Relaxed structures from a DFT study of an O vacancy near the interface of amorphous Al2O3 on bixbyite In2O3(001)

They can include metastable forms and reference structures, such as a clean host or a free molecule. Learned potentials proposed many of the starting structures, and made any amorphous part.

A reaction's end (Al44In48O137), relaxed in HSE06:
229
Lattice="10.1571 0 0 0 10.1571 0 0 0 26.5713" pbc="T T T"
O 6.444 3.995 0.173
O 1.946 4.494 0.254
O 3.871 9.49 0.36
In 2.682 7.78 0.953
In 7.871 2.691 1.121
In 0.088 4.953 1.084
In 7.615 7.76 1.149
In 0.215 9.839 1.076
In 5.292 0.575 1.249
In 2.713 2.794 1.242
In 5.358 5.439 1.273
O 9.315 1.244 2.099
O 1.201 6.432 2.141
O 6.315 9.095 2.131
O 4.193 4.049 2.242
O 4.011 6.8 2.336
O 1.719 9.172 2.418
O 8.744 4.134 2.481
O 6.801 6.347 2.527
O 9.081 8.667 2.474
O 3.666 1.345 2.555
O 6.499 1.732 2.628
O 1.374 3.635 2.683
In 7.829 0.128 3.324
In 2.656 5.246 3.321
In 0.49 7.762 3.649
In 9.983 2.676 3.684
In 5.527 7.767 3.675
In 4.916 2.68 3.765
In 2.669 0.16 3.998
In 7.799 5.226 4.061
O 1.354 1.704 4.837
O 6.448 3.679 4.822
O 9.119 6.807 4.798
O 4.016 8.731 4.779
O 6.799 9.191 4.846
O 8.752 1.276 4.864
O 3.663 4.135 4.913
O 1.737 6.362 4.882
O 6.331 6.437 5.234
O 1.264 9.114 5.211
O 4.101 1.335 5.284
O 9.212 4.037 5.256
In 0.156 0.501 6.222
In 2.69 2.709 6.233
In 7.784 2.698 6.228
In 5.231 4.891 6.236
In 0.166 5.587 6.224
In 2.675 7.781 6.221
In 7.777 7.782 6.199
In 5.245 9.973 6.208
O 6.351 1.361 7.176
O 1.277 4.057 7.211
O 4.106 6.43 7.185
O 9.193 9.125 7.174
O 1.714 1.287 7.581
O 9.121 1.733 7.635
O 6.803 4.122 7.553
O 8.747 6.363 7.55
O 1.35 6.823 7.649
O 6.429 8.75 7.599
O 3.671 9.193 7.609
O 4.03 3.666 7.683
In 7.761 0.172 8.406
In 2.689 5.252 8.447
In 4.901 7.756 8.7
In 0.492 2.721 8.763
In 5.576 2.698 8.776
In 9.961 7.79 8.76
In 2.652 0.186 9.104
In 7.781 5.241 9.086
O 6.428 6.822 9.824
O 6.786 1.286 9.935
O 4.003 1.683 9.926
O 9.114 3.675 9.873
O 1.356 8.786 9.889
O 8.738 9.215 9.926
O 1.718 4.147 9.986
O 3.657 6.459 9.954
O 6.364 4.069 10.294
O 9.201 6.442 10.323
O 1.226 1.392 10.354
In 5.149 0.486 11.322
In 7.765 2.715 11.282
In 0.14 4.896 11.307
In 5.253 5.612 11.28
In 7.733 7.789 11.271
In 2.712 7.889 11.328
In 0.103 10.022 11.307
In 2.668 2.689 11.355
O 4.126 4.049 12.156
O 6.261 9.112 12.202
O 1.25 6.463 12.335
O 9.153 1.382 12.382
O 6.383 1.787 12.611
O 8.744 4.125 12.632
O 6.8 6.367 12.595
O 9.075 8.785 12.628
O 1.343 3.671 12.749
O 4.034 6.882 12.682
O 1.649 9.224 12.672
O 3.59 1.329 12.86
In 7.649 0.134 13.422
In 2.729 5.284 13.379
In 0.378 7.762 13.787
In 4.91 2.734 13.854
In 9.982 2.735 13.914
In 5.51 7.74 13.94
In 7.867 5.313 14.145
In 2.553 0.071 14.297
O 3.82 4.258 14.805
O 8.91 6.99 14.854
O 6.975 8.954 14.869
O 4.157 9.05 14.989
O 1.042 1.415 15.082
O 6.711 3.566 15.082
O 8.662 1.119 15.199
O 5.788 1.245 15.209
O 6.115 6.141 15.247
O 2.135 6.279 15.249
O 9.335 4.167 15.326
O 1.094 8.9 15.438
Al 7.241 1.997 15.79
Al 7.993 8.07 15.943
Al 4.769 0.135 16.091
Al 10.127 0.174 16.09
Al 6.02 4.734 16.249
O 3.326 1.154 16.256
Al 3.047 4.927 16.279
O 1.594 3.864 16.416
Al 1.905 2.085 16.724
Al 0.048 4.769 16.715
Al 1.661 7.293 16.665
O 9.13 9.058 16.919
O 4.623 4.09 17.117
O 0.099 6.5 17.189
O 7.451 4.874 17.392
O 7.058 7.604 17.356
O 0.628 1.069 17.531
O 7.296 2.058 17.559
O 2.846 6.117 17.637
O 5.568 9.896 17.587
O 1.455 8.49 18.025
O 9.756 3.934 18.311
Al 7.991 3.474 18.409
Al 7.585 6.32 18.398
Al 9.856 8.136 18.355
O 2.445 2.771 18.465
Al 4.164 3.2 18.559
Al 5.851 8.296 18.577
Al 6.504 0.813 18.721
O 4.139 7.993 18.976
Al 0.756 0.701 19.269
Al 1.091 3.585 19.347
O 5.004 1.813 19.381
Al 3.363 6.221 19.392
O 6.206 6.592 19.398
O 8.896 6.952 19.445
Al 2.594 8.708 19.35
O 6.816 9.406 19.597
O 9.736 9.534 19.605
O 6.932 3.905 19.724
O 4.286 4.565 19.654
O 2.454 0.258 19.766
O 7.711 1.441 20.047
O 0.296 2.189 20.161
O 1.881 4.87 20.254
O 2.114 7.319 20.303
Al 5.942 5.312 20.595
Al 8.236 9.832 20.656
Al 3.929 1.017 20.776
Al 6.486 2.568 20.919
O 4.287 6.262 21.212
Al 8.566 6.783 21.25
Al 3.685 4.245 21.411
O 3.098 2.479 21.51
Al 9.258 2.264 21.555
Al 1.669 6.162 21.638
O 5.53 1.231 21.739
O 7.309 5.677 21.732
O 5.446 3.949 21.787
O 7.899 8.371 21.796
O 3.74 9.501 21.781
O 9.18 0.535 22.015
O 10.056 6.12 21.995
O 7.756 2.946 22.11
Al 3.99 7.72 22.194
O 0.145 3.39 22.492
O 2.492 4.675 22.688
Al 1.823 2.861 22.808
O 2.406 7.35 22.866
O 1.499 0.977 22.95
Al 6.943 4.244 23.084
Al 2.944 0.005 23.209
Al 6.944 8.308 23.339
Al 0.012 0.088 23.404
Al 9.97 4.958 23.395
Al 5.734 1.201 23.482
O 5.227 7.739 23.483
O 0.124 8.585 23.964
O 6.905 10.034 23.982
O 4.116 0.928 24.132
O 6.166 2.741 24.175
O 8.442 4.696 24.161
O 6.135 5.397 24.179
O 7.957 7.41 24.441
Al 1.769 7.71 24.544
O 1.646 3.157 24.588
O 0.869 5.879 24.556
O 2.509 9.358 24.662
O 9.496 1.063 24.784
Al 4.836 6.356 24.898
Al 2.325 4.865 25.145
Al 7.506 5.835 25.243
O 4.107 4.592 25.292
Al 7.932 0.358 25.378
Al 9.463 7.796 25.403
O 3.146 6.822 25.463
Al 0.472 2.262 25.58
Al 5.266 3.278 25.583
Al 3.232 0.483 25.756
O 6.032 6.724 26.295
O 0.89 8.088 26.335
O 8.624 9.162 26.321
O 4.218 2.014 26.441
O 1.594 1.182 26.535
O 6.952 1.167 26.529
O 8.8 6.358 26.541
O 9.584 3.227 26.564
